Relaxed structures from a DFT study of these cases:
- Cu in place of one Mo atom 0.6 Å below the Si-terminated Mo3Si(110) surface
- Cu in place of one Mo atom 1.5 Å below the Si-terminated Mo3Si(110) surface
- Cu in place of one Mo atom 2.4 Å below the Si-terminated Mo3Si(110) surface
- Cu in place of one Mo atom 4.1 Å below the Si-terminated Mo3Si(110) surface

They can include metastable forms, forms that only their symmetry keeps from distorting, and reference structures, such as a clean host or a free molecule. Many lattices were held, and may come from another functional. Learned potentials proposed many of the starting structures, and made any amorphous part.

A slab (1 Cu, 35 Mo and 16 Si atoms), relaxed in rev-vdW-DF2 with the first 16 atoms held:
52
Lattice="8.4742 0 0 -2.8247 7.9895 0 0 0 23.9" pbc="T T F"
Si 0 0 5.5
Si 4.237 0 5.5
Si -1.412 3.995 5.5
Si 2.825 3.995 5.5
Mo 6.356 1.498 6.365
Mo 0.706 2.497 6.365
Mo 0.706 5.493 6.365
Mo 3.531 6.491 6.365
Mo 2.119 0 7.23
Mo 3.531 1.997 7.23
Mo 4.943 3.995 7.23
Mo -2.119 5.992 7.23
Mo 7.768 0.499 8.095
Mo -0.706 3.495 8.095
Mo 2.119 4.494 8.095
Mo 2.119 7.49 8.095
Si 1.412 2.002 8.93
Si 5.65 1.997 8.942
Si 0.003 5.99 8.933
Si 4.233 5.991 8.93
Mo 3.514 0.516 9.833
Mo 3.546 3.485 9.827
Mo 6.335 4.504 9.833
Mo -2.101 7.478 9.836
Mo -0.699 1.992 10.653
Mo 0.706 3.995 10.671
Mo 2.118 5.992 10.671
Mo 3.538 7.985 10.653
Mo -0.698 6.485 11.549
Mo 2.115 1.503 11.551
Mo 4.966 2.481 11.577
Mo 4.938 5.494 11.551
Si 4.238 0.007 12.403
Si 8.465 0.006 12.412
Si 2.829 3.992 12.418
Si 7.055 3.992 12.403
Mo 6.423 1.45 13.271
Mo 0.591 2.523 13.264
Mo 0.805 5.423 13.264
Mo 3.468 6.591 13.264
Mo 3.516 2.013 14.12
Mo 4.923 4.004 14.12
Mo -2.078 5.976 14.11
Mo -0.678 7.957 14.11
Cu 8.017 0.323 15.122
Mo -0.81 3.51 15.076
Mo 2.209 4.431 15.068
Mo 2.07 7.583 15.076
Si 1.336 2.039 15.635
Si 5.699 1.962 15.644
Si 0.099 5.922 15.642
Si 4.173 6.05 15.635

A slab (1 Cu, 35 Mo and 16 Si atoms), relaxed in rev-vdW-DF2 with the first 16 atoms held:
52
Lattice="8.4742 0 0 -2.8247 7.9895 0 0 0 23.9" pbc="T T F"
Si 0 0 5.5
Si 4.237 0 5.5
Si -1.412 3.995 5.5
Si 2.825 3.995 5.5
Mo 6.356 1.498 6.365
Mo 0.706 2.497 6.365
Mo 0.706 5.493 6.365
Mo 3.531 6.491 6.365
Mo 2.119 0 7.23
Mo 3.531 1.997 7.23
Mo 4.943 3.995 7.23
Mo -2.119 5.992 7.23
Mo 7.768 0.499 8.095
Mo -0.706 3.495 8.095
Mo 2.119 4.494 8.095
Mo 2.119 7.49 8.095
Si 1.409 2.003 8.931
Si 5.65 2 8.934
Si 0.003 5.986 8.931
Si 4.236 5.99 8.934
Mo 3.509 0.51 9.831
Mo 3.546 3.486 9.833
Mo 6.341 4.504 9.833
Mo -2.097 7.48 9.831
Mo 6.356 0 10.652
Mo -0.706 1.998 10.671
Mo 0.706 3.995 10.689
Mo 2.118 5.992 10.671
Mo 2.117 1.509 11.544
Mo 4.943 2.476 11.55
Mo 4.944 5.514 11.55
Mo -0.705 6.481 11.544
Si 4.22 0.023 12.436
Si -2.808 7.966 12.436
Si 2.91 4.002 12.462
Si 6.976 3.988 12.462
Mo 6.438 1.419 13.249
Mo 0.625 2.561 13.243
Mo 0.787 5.429 13.243
Mo 3.448 6.571 13.249
Mo 2.119 0 14.068
Mo 3.602 2.116 14.134
Mo 6.285 5.874 14.134
Mo -0.782 3.57 15.045
Mo 2.194 4.419 15.045
Mo 7.83 0.458 15.066
Mo 2.057 7.532 15.066
Cu 4.943 3.995 15.465
Si 1.387 2.005 15.595
Si 0.025 5.984 15.595
Si 5.764 1.87 15.677
Si 4.122 6.12 15.677

A slab (1 Cu, 35 Mo and 16 Si atoms), relaxed in rev-vdW-DF2 with the first 16 atoms held:
52
Lattice="8.4742 0 0 -2.8247 7.9895 0 0 0 23.9" pbc="T T F"
Si 0 0 5.5
Si 4.237 0 5.5
Si -1.412 3.995 5.5
Si 2.825 3.995 5.5
Mo 6.356 1.498 6.365
Mo 0.706 2.497 6.365
Mo 0.706 5.493 6.365
Mo 3.531 6.491 6.365
Mo 2.119 0 7.23
Mo 3.531 1.997 7.23
Mo 4.943 3.995 7.23
Mo -2.119 5.992 7.23
Mo 7.768 0.499 8.095
Mo -0.706 3.495 8.095
Mo 2.119 4.494 8.095
Mo 2.119 7.49 8.095
Si 1.41 2 8.94
Si 5.649 1.998 8.933
Si 0.001 5.991 8.929
Si 4.234 5.993 8.94
Mo 3.512 0.506 9.826
Mo 3.552 3.481 9.845
Mo 6.343 4.51 9.826
Mo -2.103 7.48 9.828
Mo 6.341 0.004 10.671
Mo 7.759 2.01 10.671
Mo 0.707 4.001 10.66
Mo 2.113 5.989 10.66
Mo 2.11 1.493 11.547
Mo 4.95 2.492 11.546
Mo 4.945 5.502 11.547
Mo -0.713 6.496 11.555
Si 4.252 0.02 12.407
Si 8.427 0.033 12.444
Si 2.823 3.996 12.398
Si 7.048 3.974 12.407
Cu 6.52 1.38 13.19
Mo 0.629 2.543 13.264
Mo 0.791 5.432 13.252
Mo 3.461 6.548 13.264
Mo 3.523 2.001 14.083
Mo 4.937 4.001 14.083
Mo -2.116 5.992 14.093
Mo -0.705 7.987 14.093
Mo -0.76 3.562 15.027
Mo 2.037 7.519 15.027
Mo 7.947 0.373 15.073
Mo 2.227 4.418 15.057
Si 5.82 1.877 15.418
Si 0.086 5.931 15.626
Si 1.358 2.032 15.66
Si 4.186 6.032 15.66

A slab (1 Cu, 35 Mo and 16 Si atoms), relaxed in rev-vdW-DF2 with the first 16 atoms held:
52
Lattice="8.4742 0 0 -2.8247 7.9895 0 0 0 23.9" pbc="T T F"
Si 0 0 5.5
Si 4.237 0 5.5
Si -1.412 3.995 5.5
Si 2.825 3.995 5.5
Mo 6.356 1.498 6.365
Mo 0.706 2.497 6.365
Mo 0.706 5.493 6.365
Mo 3.531 6.491 6.365
Mo 2.119 0 7.23
Mo 3.531 1.997 7.23
Mo 4.943 3.995 7.23
Mo -2.119 5.992 7.23
Mo 7.768 0.499 8.095
Mo -0.706 3.495 8.095
Mo 2.119 4.494 8.095
Mo 2.119 7.49 8.095
Si 1.41 2.006 8.928
Si 0.01 5.985 8.935
Si 4.229 5.991 8.928
Si 5.639 2.005 8.962
Mo 3.513 0.53 9.823
Mo 3.529 3.497 9.818
Mo 6.32 4.5 9.823
Mo -2.101 7.477 9.827
Mo -0.69 1.998 10.666
Mo 0.706 3.995 10.674
Mo 2.118 5.992 10.674
Mo 3.536 7.974 10.666
Cu 4.997 2.457 11.517
Mo -0.704 6.49 11.541
Mo 2.129 1.526 11.552
Mo 4.92 5.474 11.552
Si 4.254 0.058 12.395
Si 2.87 3.962 12.393
Si 7.012 3.959 12.395
Si -2.82 7.986 12.397
Mo 0.791 5.432 13.249
Mo 6.455 1.428 13.278
Mo 0.616 2.56 13.262
Mo 3.441 6.555 13.262
Mo 3.507 2.008 14.12
Mo 4.925 4.014 14.12
Mo -2.116 6.001 14.104
Mo -0.713 7.984 14.104
Mo 7.823 0.461 15.076
Mo -0.782 3.543 15.059
Mo 2.168 4.46 15.058
Mo 2.048 7.546 15.059
Si 1.342 2.048 15.634
Si 5.691 1.968 15.631
Si 0.062 5.949 15.627
Si 4.166 6.042 15.634
